Relaxed crystal structures

Ni3MoTe4 (P-43m), relaxed in r2SCAN:
{"group": "P-43m", "cell": {"a": 5.742}, "sites": [["Ni", "3c", 0, 0.5, 0.5], ["Mo", "1b", 0.5, 0.5, 0.5], ["Te", "4e", 0.2405, 0.2405, 0.2405]]}

NiTe (P63/mmc), relaxed in r2SCAN:
{"group": "P6_3/mmc", "cell": {"a": 4.007, "c": 5.32}, "sites": [["Ni", "2a", 0, 0, 0], ["Te", "2c", "1/3", "2/3", 0.25]]}

Ni3GeTe2 (P63/mmc), relaxed in r2SCAN:
{"group": "P6_3/mmc", "cell": {"a": 3.918, "c": 16.947}, "sites": [["Ni", "4e", 0, 0, 0.671], ["Ni", "2c", "1/3", "2/3", 0.25], ["Ge", "2d", "1/3", "2/3", 0.75], ["Te", "4f", "1/3", "2/3", 0.0983]]}

KNi2Te3 (R-3m), relaxed in r2SCAN:
{"group": "R-3m", "cell": {"a": 7.591, "c": 19.995}, "sites": [["Ni", "3a", 0, 0, 0], ["Ni", "9e", 0.5, 0, 0], ["Te", "18h", 0.1715, 0.8285, 0.0625], ["K", "6c", 0, 0, 0.2066]]}

NaNi2Te3 (R-3m), relaxed in r2SCAN:
{"group": "R-3m", "cell": {"a": 7.577, "c": 18.38}, "sites": [["Ni", "3a", 0, 0, 0], ["Ni", "9e", 0.5, 0, 0], ["Te", "18h", 0.1711, 0.8289, 0.0677], ["Na", "6c", 0, 0, 0.2119]]}

KNi2Te3 (P-3m1), relaxed in r2SCAN:
{"group": "P-3m1", "cell": {"a": 7.592, "c": 6.802}, "sites": [["Ni", "1a", 0, 0, 0], ["Ni", "3e", 0.5, 0, 0], ["Te", "6i", 0.1713, 0.8287, 0.184], ["K", "2d", "1/3", "2/3", 0.6357]]}

NiTe (R3m), relaxed in r2SCAN:
{"group": "R3m", "cell": {"a": 10.473, "c": 3.623}, "sites": [["Ni", "9b", 0.9177, 0.0823, 0.476], ["Te", "9b", 0.1137, 0.8863, -0.0083]]}

NaNi2Te3 (R-3m), relaxed in r2SCAN:
{"group": "R-3m", "cell": {"a": 7.65, "c": 21.746}, "sites": [["Ni", "3a", 0, 0, 0], ["Ni", "9e", 0.5, 0, 0], ["Te", "18h", 0.8259, 0.1741, 0.0561], ["Na", "6c", 0, 0, 0.1587]]}

NiGeTe (Pca21), relaxed in r2SCAN:
{"group": "Pca2_1", "cell": {"a": 6.057, "b": 6.076, "c": 6.064}, "sites": [["Ni", "4a", 0.9897, 0.2642, 0], ["Te", "4a", 0.6242, 0.8662, 0.6226], ["Ge", "4a", 0.3664, 0.6139, 0.3631]]}

NiGeTe (P21/c), no spin, relaxed in r2SCAN:
{"group": "P2_1/c", "cell": {"a": 6.277, "b": 6.081, "c": 6.236, "beta": 106.12}, "sites": [["Ni", "4e", 0.2621, 0.0141, 0.2473], ["Ge", "4e", 0.372, 0.3587, 0.1266], ["Te", "4e", 0.1554, 0.631, 0.3442]]}

NiSiTe (P21/c), relaxed in r2SCAN:
{"group": "P2_1/c", "cell": {"a": 6.162, "b": 5.947, "c": 6.09, "beta": 104.36}, "sites": [["Ni", "4e", 0.2709, 0.0222, 0.2446], ["Si", "4e", 0.3811, 0.3644, 0.118], ["Te", "4e", 0.1586, 0.6261, 0.3351]]}

NiGeTe (Pc), no spin, relaxed in r2SCAN:
{"group": "Pc", "cell": {"a": 9.111, "b": 6.121, "c": 6.162, "beta": 101.76}, "sites": [["Ni", "2a", 0, 0.7578, 0], ["Ni", "2a", 0.3225, 0.7446, 0.7888], ["Ni", "2a", 0.669, 0.2393, 0.9], ["Ge", "2a", 0.0752, 0.0971, 0.1811], ["Ge", "2a", 0.2475, 0.4018, 0.6131], ["Ge", "2a", 0.7541, 0.8885, 0.7836], ["Te", "2a", 0.9304, 0.3707, 0.8593], ["Te", "2a", 0.3994, 0.1271, 0.9308], ["Te", "2a", 0.5855, 0.6273, 0.9959]]}

Ni2HfTe2 (R-3m), relaxed in r2SCAN:
{"group": "R-3m", "cell": {"a": 4.199, "c": 21.881}, "sites": [["Hf", "3a", 0, 0, 0], ["Ni", "6c", 0, 0, 0.3748], ["Te", "6c", 0, 0, 0.245]]}

Ni2HfTe2 (P21/m), relaxed in r2SCAN:
{"group": "P2_1/m", "cell": {"a": 7.189, "b": 3.997, "c": 8.254, "beta": 111.51}, "sites": [["Ni", "2e", 0.0992, 0.25, 0.0934], ["Ni", "2e", 0.3497, 0.25, 0.7869], ["Hf", "2e", 0.7082, 0.25, 0.02], ["Te", "2e", 0.4808, 0.25, 0.2745], ["Te", "2e", 0.9888, 0.25, 0.748]]}
